Relaxed structures: amorphous SiO2/HfO2 with an oxide layer of 50% Eu and 50% Sr

Each slab has the added oxide between SiO2 below and HfO2 above. Learned potentials melted, quenched and relaxed it. DFT then relaxed only its middle, for up to 12 steps.

A slab (Eu4Hf24O106Si24Sr4), relaxed in r2SCAN:
162
Lattice="10.5 0 0 0 10.5 0 0 0 29" pbc="T T F"
O 8.869 8.301 5.137
O 10.175 5.834 5.258
O 0.759 0.532 5.395
O 0.396 3.266 5.44
O 6.502 7.397 5.384
O 6.655 10.052 5.387
O 6.299 2.237 5.524
O 8.28 4 5.539
O 0.887 8.255 5.699
Si 10.03 7.358 5.825
Si 7.415 8.677 5.782
Si 9.808 4.388 5.933
O 5.803 4.938 5.936
Si 6.811 3.659 6.13
Si 0.844 1.93 6.245
Si 6.358 0.833 6.368
Si 0.954 9.727 6.38
Si 6.037 6.415 6.58
O 2.39 1.992 6.808
O 2.43 9.941 7.048
O 4.859 0.7 7.084
O 4.779 7.23 7.221
O 7.738 0.859 7.267
O 10.222 1.77 7.445
O 9.678 7.114 7.388
O 7.6 8.695 7.424
O 10.159 9.803 7.402
Si 3.263 0.778 7.519
O 9.866 4.404 7.548
O 6.827 3.411 7.727
O 7.197 6.24 7.738
Si 9.21 0.554 7.914
Si 8.287 7.394 8.156
O 2.878 5.903 8.289
O 4.265 3.652 8.546
Si 3.914 7.117 8.565
Si 5.777 3.179 8.954
O 1.663 3.839 8.982
Si 0.079 4.222 8.975
O 2.823 8.29 8.96
O 3.107 1.034 9.091
Si 3.09 4.548 9.193
O 5.745 1.603 9.313
O 8.892 0.384 9.492
O 8.642 7.475 9.713
O 10.459 5.612 9.759
O 4.969 7.045 9.813
O 9.889 3.081 9.882
O 5.306 9.562 10.081
O 6.094 3.896 10.38
Si 2.144 8.551 10.407
Si 5.567 0.585 10.533
Si 2.601 0.969 10.608
Si 9.884 6.856 10.577
O 3.639 4.822 10.746
O 0.738 7.813 10.727
O 1.769 10.092 10.753
Si 4.929 8.222 10.968
Si 8.523 0.298 11.102
O 1.571 2.1 11.081
Si 10.499 2.597 11.324
O 6.917 0.748 11.409
O 4.111 0.919 11.396
O 3.338 8.219 11.45
Si 5.079 4.39 11.591
O 9.47 1.446 11.816
O 8.811 9.422 11.777
O 9.445 6.509 12.075
O 5.79 8.151 12.279
O 10.464 3.804 12.365
O 6.08 5.317 12.488
O 4.465 3.347 12.662
Sr 10.456 8.608 13.11
Eu 8.519 4.841 13.194
Sr 2.079 4.461 13.628
O 2.158 1.853 13.728
Eu 4.325 1.497 13.775
O 3.322 6.686 14.032
Eu 5.49 6.94 14.016
O 1.495 9.806 14.604
O 8.121 6.406 14.809
O 10.165 4.489 14.908
Si 1.725 0.894 14.969
O 0.624 7.224 15.129
O 5.944 0.997 15.265
O 7.643 3.306 15.282
O 4.717 8.714 15.316
Hf 2.58 7.889 15.52
O 0.316 1.499 15.593
O 4.51 3.753 15.772
O 3.085 0.919 15.891
Hf 9.673 6.185 15.992
Hf 9.423 2.93 16.07
Hf 6.006 2.699 16.394
Hf 5.878 9.808 16.543
O 2.926 6.291 16.687
Sr 10.287 9.889 16.956
O 7.563 8.965 17.099
O 1.982 8.832 17.244
O 8.557 1.632 17.378
O 9.441 4.485 17.352
O 5.47 1.075 17.742
Hf 3.787 4.853 17.697
O 9.778 7.349 17.652
O 4.838 8.894 17.945
Eu 3.143 0.07 18.093
O 5.407 3.666 18.169
O 2.18 4.031 18.363
O 1.167 1.038 18.472
Hf 8.213 8.106 18.835
Sr 1.476 7.039 18.971
O 7.711 6.097 19.136
O 9.336 9.855 19.248
Hf 8.875 4.542 19.286
O 3.926 6.209 19.282
Hf 8.657 1.297 19.358
Hf 5.573 2.105 19.53
O 3.539 1.912 19.612
Hf 1.583 2.551 19.562
O 7.433 3.069 19.596
O 10.073 2.744 19.706
Hf 4.798 8.075 19.763
O 6.864 0.589 19.983
O 10.444 5.435 20.046
O 6.686 8.428 19.959
O 3.421 9.457 20.081
O 5.178 1.549 21.58
O 1.674 1.554 21.581
O 8.682 1.553 21.584
O 1.678 6.805 21.593
O 5.18 6.8 21.589
O 8.685 6.802 21.588
O 1.681 4.277 21.788
O 5.177 4.273 21.778
O 8.682 4.276 21.783
O 1.682 9.524 21.78
O 5.183 9.522 21.774
O 8.686 9.525 21.778
Hf 3.432 0.14 22.06
Hf 6.934 0.14 22.064
Hf 10.433 0.144 22.066
Hf 3.43 5.391 22.076
Hf 6.93 5.391 22.069
Hf 10.432 5.394 22.077
Hf 1.679 2.802 23.171
Hf 5.178 2.802 23.166
Hf 8.68 2.805 23.17
Hf 1.682 8.058 23.175
Hf 5.183 8.056 23.17
Hf 8.684 8.056 23.171
O 3.428 1.509 23.531
O 6.929 1.509 23.536
O 10.43 1.511 23.541
O 3.432 6.763 23.547
O 6.935 6.76 23.541
O 3.432 3.951 23.603
O 6.926 3.951 23.593
O 10.429 3.953 23.603
O 10.431 6.764 23.55
O 3.435 9.205 23.594
O 6.933 9.203 23.592
O 10.433 9.207 23.598

A slab (Eu4Hf24O106Si24Sr4), relaxed in r2SCAN:
162
Lattice="10.5 0 0 0 10.5 0 0 0 29" pbc="T T F"
O 4.819 0.511 5.163
O 2.461 5.691 5.326
O 5.513 8.206 5.314
O 1.726 8.403 5.429
O 7.354 10.024 5.43
O 10.147 10.12 5.403
O 2.208 0.648 5.491
O 3.628 3.132 5.517
O 5.112 5.533 5.503
O 7.657 6.452 5.468
O 10.402 6.494 5.697
Si 3.611 1.467 5.839
Si 5.764 9.775 5.758
Si 3.704 4.766 5.929
Si 6.106 6.777 5.906
Si 1.202 9.896 5.909
Si 1.471 6.856 5.964
Si 8.765 9.824 6.247
Si 8.962 6.721 6.438
O 8.879 8.307 6.843
O 8.666 0.412 7.437
O 3.866 1.414 7.44
O 5.441 9.821 7.365
O 3.632 4.993 7.55
O 6.324 6.992 7.512
O 1.096 9.805 7.513
O 8.414 3.063 7.585
O 1.766 6.825 7.573
O 8.94 5.704 7.718
Si 7.987 1.631 8.234
Si 5.03 0.634 8.256
O 6.371 1.542 8.307
Si 3.048 6.274 8.394
Si 8.961 4.293 8.515
O 4.09 7.516 8.593
O 0.04 3.918 8.875
Si 5.684 7.377 8.947
Si 0.801 10.153 9.022
O 0.785 1.238 9.236
O 9.981 9.339 9.621
O 4.391 0.469 9.719
O 8.52 1.676 9.716
O 2.553 5.84 9.832
O 6.288 8.679 9.776
O 2.017 9.396 9.818
O 8.165 4.602 9.896
Si 0.541 2.693 9.972
O 6.007 6.165 10.018
O 2.106 3.23 10.236
Si 7.007 5.175 10.826
Si 2.398 4.665 10.899
Si 9.589 9.206 11.171
Si 4.329 0.69 11.306
Si 6.649 9.249 11.265
O 6.228 3.854 11.366
Si 2.074 9.293 11.407
O 8.14 9.95 11.371
O 10.443 2.447 11.455
O 3.812 4.714 11.732
O 5.608 10.335 11.819
O 2.937 0.097 11.919
Sr 8.055 2.09 11.938
O 4.409 2.165 11.883
O 1.246 5.072 11.924
O 0.495 9.672 11.945
O 9.302 7.796 11.964
O 2.476 7.966 12.14
O 7.627 5.777 12.214
Si 4.9 3.64 12.311
O 6.643 8.049 12.352
Si 8.008 7.225 12.865
Sr 0.992 1.285 13.384
Sr 4.147 6.745 13.445
Si 1.052 5.01 13.546
O 5.073 4.026 13.839
O 10.133 5.721 13.782
O 6.712 1.847 13.944
Eu 0.723 7.889 13.899
O 1.345 3.521 14.099
O 2.119 6.03 14.253
O 8.123 7.49 14.432
O 9.899 9.879 14.475
O 3.316 1.722 14.716
O 2.56 8.962 14.827
Hf 5.359 2.272 15.192
Hf 3.073 0.014 15.836
Sr 9.027 5.366 15.904
Hf 2.238 3.221 15.969
O 10.325 7.553 15.992
Hf 9.043 9.039 15.959
O 4.968 0.374 16.134
O 1.364 1.228 16.133
O 4.114 3.771 16.365
O 0.569 4.211 16.537
O 6.484 2.529 16.896
O 7.313 9.183 17.099
O 10.173 9.788 17.524
O 7.357 6.222 17.614
Eu 5.872 4.464 17.832
Eu 1.12 7.782 17.782
O 2.464 9.858 17.765
Eu 6.263 0.581 18.038
O 2.067 2.71 18.031
O 2.095 5.796 18.036
Hf 0.849 0.831 18.057
O 8.737 4.183 18.096
Hf 6.383 7.815 18.303
O 4.788 6.569 18.353
Hf 0.472 4.385 18.539
O 10.15 6.389 18.622
O 10.133 2.142 18.76
O 5.106 9.226 18.911
O 4.381 1.127 19.226
O 4.407 4.195 19.45
Hf 3.308 5.957 19.545
Hf 8.485 5.838 19.563
Hf 3.395 9.805 19.615
Hf 3.227 2.652 19.651
Hf 8.502 2.824 19.665
O 7.308 1.217 19.892
O 2.401 7.93 19.852
O 1.887 0.804 19.965
O 7.073 4.358 20.023
O 7.308 7.578 19.983
O 1.937 4.346 20.102
O 9.777 4.374 20.281
O 3.155 2.624 21.688
O 8.407 2.624 21.706
O 3.15 6.122 21.687
O 8.402 6.128 21.705
O 3.156 9.637 21.689
O 8.411 9.634 21.706
O 0.625 2.624 21.892
O 5.881 2.626 21.898
O 0.622 6.123 21.889
O 5.877 6.128 21.892
O 0.628 9.626 21.894
O 5.882 9.629 21.897
Hf 1.742 0.876 22.174
Hf 6.997 0.877 22.191
Hf 1.738 4.374 22.172
Hf 6.992 4.377 22.188
Hf 1.737 7.875 22.17
Hf 6.992 7.877 22.189
Hf 4.402 2.626 23.279
Hf 9.659 2.622 23.288
Hf 4.401 6.125 23.276
Hf 9.656 6.122 23.288
Hf 4.404 9.629 23.277
Hf 9.661 9.624 23.289
O 3.111 0.881 23.649
O 3.107 4.377 23.645
O 3.108 7.878 23.639
O 0.308 0.873 23.709
O 5.551 0.876 23.711
O 8.365 0.876 23.667
O 0.304 4.373 23.706
O 5.547 4.379 23.706
O 8.361 4.375 23.662
O 0.304 7.87 23.704
O 5.547 7.876 23.707
O 8.362 7.877 23.662

A slab (Eu4Hf24O106Si24Sr4), relaxed in r2SCAN:
162
Lattice="10.5 0 0 0 10.5 0 0 0 29" pbc="T T F"
O 3.032 5.545 5.187
O 1.016 7.548 5.221
O 3.666 2.724 5.263
O 10.329 9.98 5.412
O 8.821 7.913 5.488
O 4.324 0.111 5.648
O 6.169 8.656 5.612
O 1.853 0.997 5.795
O 3.54 8.05 5.849
O 9.912 2.078 5.908
O 6.963 6.157 5.852
Si 2.386 6.914 5.869
Si 10.304 8.427 5.89
Si 3.625 4.202 5.953
Si 3.38 1.358 6.115
Si 0.332 0.782 6.23
Si 7.364 7.682 6.155
Si 4.714 9.126 6.193
O 7.902 3.769 6.34
O 5.187 4.408 6.321
O 10.488 4.592 6.632
Si 6.7 4.818 6.698
Si 9.413 3.357 6.776
O 2.556 3.998 7.177
O 1.871 6.428 7.352
O 10.494 8.426 7.52
Si 1.29 4.928 7.588
O 3.558 1.579 7.722
O 0.295 0.471 7.834
O 7.48 7.823 7.755
O 4.841 9.188 7.794
O 9.469 2.91 8.336
O 6.757 5.049 8.309
Si 10.331 9.633 8.609
O 4.723 3.605 8.936
Si 4.236 2.108 9.054
O 0.907 4.564 9.096
Si 5.025 9.824 9.243
O 4.629 6.268 9.324
Si 7.646 8.306 9.286
O 8.873 9.403 9.312
O 5.326 0.911 9.359
Si 5.497 4.962 9.359
Si 10.129 3.681 9.65
O 0.958 9.557 9.797
O 6.291 9.034 9.891
O 3.699 9.419 10.135
O 3.157 2.061 10.246
O 9.129 4.877 10.174
O 7.747 7.088 10.358
O 10.467 2.664 10.796
Si 2.193 9.5 10.802
O 5.881 4.668 10.972
Si 8.759 6.048 11.2
Sr 4.757 7.23 11.359
O 2.022 8.154 11.671
Si 3.121 1.651 11.773
O 2.257 0.247 11.872
O 9.807 6.976 11.927
O 4.624 1.305 12.383
O 7.907 5.286 12.426
Si 6.386 4.704 12.524
O 7.465 0.872 12.581
O 2.416 2.722 12.714
O 2.645 5.92 12.838
Sr 9.671 2.15 12.852
Si 6.116 1.51 13.105
Si 2.3 7.48 13.127
O 6.365 3.2 13.238
O 5.495 5.756 13.373
O 3.667 8.197 13.643
Sr 9.273 8.351 13.636
Hf 2.422 4.252 13.978
O 1.082 7.681 14.215
O 5.817 1.038 14.666
O 0.875 1.131 14.73
O 0.671 4.573 14.734
Sr 3.281 0.594 14.804
Eu 4.718 6.979 15.209
O 9.05 2.247 15.288
O 3.374 3.174 15.318
O 9.241 6.51 15.38
O 2.801 5.852 15.591
Hf 0.807 6.328 15.725
Eu 6.961 2.561 15.835
O 6.904 7.637 15.817
Si 10.287 1.361 15.878
O 6.901 4.95 15.97
Si 7.814 6.309 16.107
O 4.089 8.934 16.317
O 9.711 10.369 16.337
O 0.368 2.232 17.241
Eu 3.237 4.175 17.241
Eu 6.421 9.631 17.183
O 0.663 7.687 17.328
O 7.486 1.049 17.482
O 5.249 3.16 17.565
O 1.056 5.194 17.606
O 4.636 0.586 17.681
O 4.868 5.819 17.668
O 8.185 6.04 17.717
O 8.189 3.418 17.881
O 1.5 10.36 17.896
Hf 10.154 9.385 18.007
Hf 3.383 9.543 18.074
Hf 10.04 3.947 18.161
Hf 6.51 4.576 18.212
O 8.197 8.704 18.256
O 5.198 8.585 18.761
O 2.853 2.667 18.912
O 2.757 7.931 19.119
Hf 1.294 1.43 19.231
Hf 4.799 1.793 19.247
Hf 1.2 6.667 19.181
Hf 8.029 1.704 19.28
Hf 4.524 6.858 19.356
Hf 8.451 7.116 19.41
O 9.897 0.276 19.55
O 10.167 2.778 19.647
O 6.482 3.068 19.684
O 2.921 5.525 19.737
O 9.896 5.495 19.667
O 10.216 8.019 19.653
O 3.085 0.312 19.812
O 6.463 0.465 19.789
O 6.501 5.928 19.755
O 1.222 1.473 21.402
O 4.729 1.475 21.397
O 8.232 1.469 21.406
O 1.219 6.721 21.402
O 4.728 6.72 21.398
O 8.224 6.719 21.402
O 1.223 4.196 21.591
O 4.726 4.199 21.591
O 8.223 4.192 21.591
O 1.227 9.448 21.594
O 8.233 9.445 21.593
O 4.731 9.45 21.582
Hf 2.98 0.068 21.88
Hf 6.483 0.068 21.88
Hf 9.98 0.068 21.891
Hf 2.973 5.316 21.884
Hf 6.477 5.316 21.885
Hf 9.972 5.315 21.884
Hf 1.225 2.731 22.983
Hf 4.727 2.733 22.98
Hf 8.225 2.731 22.987
Hf 1.224 7.982 22.983
Hf 4.727 7.985 22.975
Hf 8.226 7.98 22.984
O 2.981 1.444 23.348
O 6.477 1.444 23.35
O 2.974 6.696 23.348
O 9.98 1.443 23.363
O 2.974 3.884 23.411
O 6.475 3.885 23.415
O 9.973 3.883 23.412
O 6.477 6.694 23.354
O 9.974 6.691 23.354
O 2.98 9.135 23.405
O 6.475 9.135 23.406
O 9.977 9.133 23.419

A slab (Eu4Hf24O106Si24Sr4), relaxed in r2SCAN:
162
Lattice="10.5 0 0 0 10.5 0 0 0 29" pbc="T T F"
O 9.397 2.346 5.118
O 8.346 4.826 5.125
O 0.727 4.237 5.152
Si 9.644 3.925 5.52
O 1.41 1.772 5.588
O 10.32 10.194 5.609
O 6.551 6.678 5.731
O 3.377 3.662 5.795
Si 10.37 1.303 5.904
Si 1.814 3.294 5.998
O 2.364 9.515 6.113
Si 7.235 5.285 6.242
O 4.699 8.564 6.337
O 6.019 4.172 6.386
Si 0.819 9.331 6.564
O 4.219 6.012 6.656
Si 5.361 7.169 6.723
Si 4.443 4.417 6.779
O 0.429 7.787 6.892
O 9.6 4.135 7.107
Si 3.451 9.07 7.241
O 9.992 1.498 7.485
O 1.483 3.366 7.596
O 7.773 5.666 7.751
O 2.749 7.837 8.079
O 0.869 9.965 8.064
Si 0.24 4.218 8.225
Si 1.226 7.245 8.241
O 4.053 10.207 8.244
O 4.112 3.984 8.304
O 0.948 5.666 8.337
O 5.928 7.349 8.251
Si 10.428 0.563 8.739
Si 7.018 6.345 8.959
O 8.95 0.321 9.38
O 6.6 9.727 9.538
O 10.196 3.784 9.621
O 0.329 7.742 9.599
Si 4.984 9.966 9.581
Si 4.611 4.686 9.718
O 6.144 5.197 9.688
O 8.159 6.942 9.862
O 0.75 1.124 10.023
O 4.764 0.906 10.254
O 3.715 5.979 10.259
O 4.426 8.671 10.387
Si 7.943 10.069 10.403
Si 9.517 7.469 10.609
O 4.672 3.53 10.832
O 8.87 8.929 11.073
Si 4.156 7.293 11.168
Si 4.294 2.041 11.269
Sr 9.174 2.772 11.304
O 7.457 0.654 11.533
Si 1.47 1.048 11.47
O 2.711 2.079 11.482
O 9.871 6.425 11.773
O 2.088 10.092 11.751
O 5.422 6.779 12.015
O 2.919 7.649 12.191
O 0.406 1.53 12.597
O 5.096 1.635 12.636
Si 6.732 1.278 12.896
Eu 1.28 6.109 12.855
Si 2.088 8.983 12.939
O 0.538 4.054 13.1
O 7.58 2.594 13.212
O 0.663 8.349 13.235
Si 6.029 6.649 13.529
O 7.474 7.305 13.697
Si 0.719 2.625 13.919
O 6.112 5.049 13.967
O 6.586 0.22 14.094
Sr 8.699 4.981 14.16
O 2.884 9.463 14.25
O 2.169 2.167 14.443
O 5.056 7.451 14.534
Eu 4.024 1.061 14.807
O 9.994 2.649 14.926
O 1.642 6.572 15.007
O 5.366 2.758 15.316
Si 5.86 4.279 15.435
Eu 6.79 8.825 15.412
Sr 10.225 8.102 15.637
Sr 7.97 1.816 15.669
Eu 3.33 7.621 15.841
O 7.335 4.194 16.203
O 4.812 5.231 16.225
O 8.466 6.598 16.177
O 4.842 9.885 16.155
O 8.526 9.963 16.184
Hf 8.467 5.357 17.707
O 10.12 3.98 17.805
O 6.658 8.889 17.837
O 2.903 9.012 17.806
O 3.106 1.033 17.899
O 6.647 0.977 17.906
O 3.025 6.417 17.916
O 10.377 6.461 17.902
O 10.279 9.092 17.946
O 10.131 1.09 18.023
O 2.974 3.879 17.978
Hf 4.877 10.207 18.119
Hf 4.642 5.129 18.218
O 6.522 6.031 18.16
Hf 8.44 10.164 18.177
Hf 1.301 4.993 18.339
Hf 1.37 10.311 18.421
O 8.073 3.508 19.073
Hf 9.934 2.555 19.345
O 5.038 3.472 19.277
Hf 3.102 2.403 19.392
Hf 6.646 7.578 19.435
Hf 6.62 2.229 19.489
Hf 3.068 7.721 19.5
Hf 10.147 7.676 19.484
O 4.838 8.757 19.54
O 8.384 8.773 19.65
O 1.244 3.518 19.71
O 8.475 6.288 19.77
O 4.826 1.008 19.883
O 8.362 1.05 19.917
O 1.464 1.054 19.943
O 4.726 6.288 19.937
O 1.385 8.864 19.852
O 1.387 6.277 19.951
O 3.11 2.197 21.556
O 6.61 2.199 21.557
O 10.104 2.201 21.558
O 3.109 7.449 21.568
O 6.611 7.451 21.569
O 10.102 7.452 21.57
O 3.112 4.923 21.76
O 6.613 4.924 21.761
O 10.112 4.925 21.764
O 3.111 10.17 21.753
O 6.612 10.171 21.757
O 10.111 10.172 21.757
Hf 1.361 0.786 22.039
Hf 4.863 0.785 22.039
Hf 8.361 0.789 22.042
Hf 1.362 6.038 22.053
Hf 4.864 6.037 22.053
Hf 8.361 6.041 22.056
Hf 3.112 3.448 23.142
Hf 6.613 3.448 23.145
Hf 10.112 3.449 23.145
Hf 3.112 8.704 23.148
Hf 6.612 8.703 23.151
Hf 10.11 8.705 23.152
O 1.361 2.155 23.51
O 4.862 2.154 23.511
O 8.36 2.156 23.517
O 1.359 7.409 23.523
O 4.861 7.408 23.525
O 8.359 7.409 23.531
O 1.365 4.596 23.576
O 4.862 4.595 23.575
O 8.363 4.597 23.577
O 1.363 9.851 23.57
O 4.86 9.851 23.571
O 8.362 9.852 23.573

A slab (Eu4Hf24O106Si24Sr4), relaxed in r2SCAN:
162
Lattice="10.5 0 0 0 10.5 0 0 0 29" pbc="T T F"
O 9.19 0.723 5.119
O 6.332 1.3 5.098
O 3.861 0.31 5.261
O 1.359 10.039 5.345
O 3.289 8.157 5.525
O 3.444 5.372 5.678
Si 7.74 1.018 5.872
Si 2.856 9.693 5.907
Si 10.483 0.13 5.99
Si 4.929 1.329 5.952
O 4.402 2.863 6.032
Si 3.821 6.833 6.304
O 5.456 6.79 6.321
Si 3.469 4.04 6.627
O 7.414 4.981 6.591
O 1.947 3.514 6.677
O 8.003 7.577 6.687
O 7.447 10.14 6.654
O 9.841 3.925 6.825
O 0.426 1.409 6.86
O 7.867 2.301 6.859
O 9.927 9.384 6.863
Si 6.879 6.454 7.016
Si 0.567 2.962 7.251
Si 8.284 3.799 7.287
Si 8.409 9.022 7.292
O 5.157 0.792 7.485
O 3.045 9.826 7.538
O 3.082 6.84 7.782
O 3.98 4.497 8.132
O 5.314 8.679 8.305
Si 4.472 10.071 8.311
O 6.716 6.516 8.635
O 0.556 2.949 8.869
O 8.104 3.951 8.879
O 8.279 9.181 8.884
Si 3.308 5.731 8.962
O 7.699 1.364 9.253
Si 5.633 7.434 9.388
O 2.061 5.051 9.712
O 3.945 0.073 9.754
O 4.484 6.36 9.887
Si 7.678 2.839 10.004
Si 7.756 10.397 9.973
O 2.552 8.27 10.126
Sr 0.218 8.665 10.054
Si 1.118 3.785 10.197
O 6.328 3.431 10.599
O 6.39 10.219 10.73
O 6.299 7.758 10.815
Si 3.131 9.55 10.803
O 1.96 2.643 11.035
O 9.063 10.471 11.021
O 0.046 4.426 11.178
O 8.662 2.526 11.284
O 9.956 7.006 11.256
O 1.853 10.485 11.278
Sr 4.862 1.753 11.537
Eu 6.316 5.341 12.018
O 4.252 9.361 11.966
Si 9.137 1.23 12.107
Si 1.694 1.409 12.101
Si 9.895 5.669 12.084
Si 5.691 8.579 12.135
O 8.39 5.276 12.522
O 0.156 1.408 12.628
O 5.02 3.786 12.902
O 5.328 7.239 13.024
O 6.797 9.289 13.056
O 2.84 1.436 13.19
O 8.245 0.934 13.439
O 0.336 5.81 13.459
O 3.054 5.233 13.678
O 5.55 1.06 13.755
Si 6.849 0.139 13.931
Si 4.279 4.263 14.24
Si 1.634 5.558 14.414
Hf 3.788 0.965 15.04
O 5.277 5.213 15.084
Eu 4.332 7.273 15.103
O 3.647 9.498 15.133
O 3.717 3.13 15.258
O 1.223 4.304 15.347
O 1.968 6.924 15.259
O 7.058 10.237 15.454
Sr 9.317 0.726 15.989
O 2.103 1.175 16.087
O 10.109 8.934 16.105
Eu 9.806 6.469 16.197
O 8.639 4.602 16.606
Eu 1.791 9.083 16.602
O 4.977 1.09 16.779
Hf 1.974 3.149 16.828
Sr 6.197 3.647 16.853
O 5.188 8.08 17.008
Hf 5.998 9.874 17.197
O 0.292 2.138 17.593
O 8.255 7.271 17.607
O 7.955 2.184 17.742
O 0.571 7.284 17.838
O 7.949 10.014 17.782
O 0.846 4.545 17.87
O 3.678 3.196 18.003
Hf 9.448 3.656 18.124
O 3.883 6.074 18.233
Hf 9.556 8.813 18.329
O 3.67 9.748 18.342
O 0.783 9.982 18.286
O 6.283 4.992 18.914
Hf 4.191 1.224 19.02
Hf 4.17 7.861 19.004
O 5.932 0.076 19.119
Hf 7.744 0.971 19.338
Hf 7.635 6.366 19.33
Hf 0.509 1.06 19.404
O 9.369 5.181 19.405
Hf 0.95 5.999 19.425
Hf 4.222 4.542 19.467
O 2.365 1.759 19.726
O 9.346 10.357 19.746
O 9.405 2.384 19.845
O 5.547 2.55 19.785
O 5.979 7.648 19.821
O 2.338 7.586 19.861
O 9.316 7.656 19.914
O 2.366 4.744 20.033
O 0.619 1.111 21.462
O 4.115 1.112 21.463
O 7.618 1.111 21.463
O 0.619 6.362 21.466
O 4.116 6.361 21.467
O 7.615 6.363 21.466
O 0.616 3.633 21.654
O 4.117 3.634 21.659
O 7.617 3.634 21.657
O 0.617 8.883 21.657
O 4.12 8.886 21.656
O 7.616 8.883 21.66
Hf 2.366 2.516 21.947
Hf 5.866 2.517 21.947
Hf 9.367 2.515 21.947
Hf 2.368 7.766 21.95
Hf 5.865 7.765 21.953
Hf 9.367 7.765 21.951
Hf 0.617 5.099 23.045
Hf 4.116 5.1 23.048
Hf 7.617 5.1 23.046
Hf 7.617 10.349 23.046
Hf 0.618 10.35 23.043
Hf 4.118 10.35 23.044
O 2.365 1.14 23.42
O 5.868 1.134 23.414
O 9.367 1.135 23.416
O 2.367 6.39 23.422
O 5.864 6.385 23.422
O 9.367 6.386 23.42
O 2.364 3.948 23.474
O 5.868 3.944 23.476
O 9.367 3.946 23.474
O 2.368 9.2 23.473
O 5.866 9.194 23.481
O 9.368 9.196 23.477

A slab (Eu4Hf24O106Si24Sr4), relaxed in r2SCAN:
162
Lattice="10.5 0 0 0 10.5 0 0 0 29" pbc="T T F"
O 3.067 4.83 5.37
O 4.667 7.1 5.439
O 5.625 4.54 5.49
O 2.52 8.545 5.566
O 5.421 1.825 5.751
O 1.335 2.779 5.78
O 0.708 10.421 5.823
Si 4.436 5.567 5.884
O 0.04 7.7 5.9
O 4.965 9.688 5.883
O 9.241 5.176 6.011
O 7.597 3.036 6.249
Si 4.02 8.399 6.175
O 3.071 0.876 6.272
Si 1.106 8.886 6.283
Si 1.522 1.25 6.386
Si 5.995 3.208 6.355
Si 2.011 4.146 6.412
Si 4.64 0.647 6.517
Si 10.241 6.297 6.678
O 1.077 5.396 6.866
Si 8.636 4.002 6.98
O 4.352 5.691 7.505
O 9.753 3.099 7.721
O 2.792 3.655 7.766
O 3.855 8.33 7.804
O 1.115 1.322 7.931
O 5.402 3.393 7.88
O 1.316 8.785 7.91
O 5.012 0.699 8.101
O 7.817 4.798 8.136
O 9.558 6.74 8.098
Si 4.153 4.334 8.364
Si 10.461 2.067 8.739
Si 2.661 8.774 8.827
Si 8.626 5.834 9.066
O 9.479 0.948 9.346
Si 4.374 0.672 9.567
O 3.21 10.054 9.633
O 7.705 7.031 9.676
O 3.601 2.044 9.835
O 0.56 2.994 9.948
O 3.899 4.502 9.967
O 2.244 7.819 10.123
O 0.02 9.226 10.344
O 8.91 4.836 10.391
O 5.207 7.546 10.625
Si 9.873 0.156 10.704
O 5.497 0.537 10.744
O 7.212 2.59 10.721
O 6.343 5.126 10.684
Si 6.558 6.755 10.787
Si 3.698 3.212 10.951
Si 7.537 4.131 11.119
Si 0.952 8.184 11.111
O 0.579 0.979 11.466
Si 0.842 2.591 11.51
Si 6.138 1.751 11.638
O 0.257 6.887 11.622
O 8.579 10.489 11.607
O 2.387 3.012 11.875
O 4.929 2.834 11.953
Eu 3.775 7.609 12.202
O 7.236 6.99 12.276
O 1.736 8.917 12.412
O 10.486 3.283 12.66
O 7.818 4.217 12.687
Eu 9.764 5.34 12.752
O 3.278 5.611 12.76
O 6.697 1.291 13.085
Hf 8.257 0.118 13.54
O 5.362 8.409 13.599
Si 6.769 7.601 13.738
Si 1.361 9.821 13.786
O 10.305 10.286 13.761
O 2.563 0.369 14.005
O 7.981 8.706 14.015
Si 3.256 5.361 14.364
O 4.452 4.308 14.785
O 1.873 4.53 14.85
Eu 3.165 2.425 14.875
Sr 6.968 4.041 14.924
O 9.639 5.387 14.927
O 6.769 6.511 14.896
O 3.394 6.805 15.094
O 1.366 8.815 15.095
O 8.436 0.29 15.544
Sr 3.974 9.343 15.512
Eu 9.695 8.91 15.682
Hf 0.036 3.925 15.831
O 8.935 2.783 16.037
O 4.802 1.464 16.069
O 1.372 2.241 16.258
Sr 5.19 6.324 16.827
Sr 1.788 6.739 17.055
Hf 8.57 1.226 17.323
O 3.298 4.931 17.478
O 9.914 7.652 17.469
O 10.292 10.304 17.508
O 10.355 4.923 17.57
O 7.109 4.968 17.594
O 6.854 10.361 17.631
O 3.893 8.215 17.728
O 3.191 0.353 17.86
Hf 5.262 1.135 17.933
O 6.957 7.631 17.939
Hf 1.311 1.232 17.998
O 7.076 2.268 18.192
Hf 8.505 6.404 18.194
O 9.977 2.196 18.499
O 4.827 2.774 19.009
O 1.84 2.794 19.095
O 1.562 8.061 19.124
Hf 6.642 3.937 19.21
Hf 3.35 4.199 19.206
Hf 10.313 8.976 19.226
Hf 7.036 9.14 19.235
Hf 3.175 9.265 19.179
Hf 0.083 3.924 19.311
O 5.15 10.176 19.635
O 8.616 10.358 19.648
O 8.623 4.908 19.695
O 5.134 5.227 19.731
O 8.707 7.753 19.707
O 1.419 10.491 19.717
O 1.588 5.213 19.779
O 3.35 3.956 21.368
O 6.85 3.957 21.366
O 10.353 3.958 21.366
O 3.35 9.206 21.366
O 6.852 9.207 21.363
O 10.352 9.208 21.365
O 3.353 1.234 21.56
O 6.851 1.234 21.559
O 10.353 1.235 21.559
O 3.352 6.483 21.563
O 6.853 6.483 21.559
O 10.353 6.484 21.56
Hf 1.602 0.121 21.85
Hf 5.101 0.121 21.849
Hf 8.602 0.121 21.848
Hf 1.601 5.37 21.852
Hf 5.102 5.37 21.851
Hf 8.603 5.37 21.85
Hf 6.852 2.706 22.95
Hf 10.353 2.706 22.949
Hf 6.853 7.956 22.947
Hf 10.352 7.957 22.95
Hf 3.352 2.706 22.95
Hf 3.353 7.956 22.95
O 1.599 4.001 23.326
O 5.102 4.002 23.325
O 8.602 3.999 23.323
O 1.6 9.251 23.323
O 5.103 9.252 23.322
O 8.6 9.25 23.32
O 1.603 1.559 23.374
O 5.102 1.56 23.374
O 8.601 1.559 23.373
O 1.602 6.81 23.375
O 5.104 6.811 23.373
O 8.602 6.809 23.374
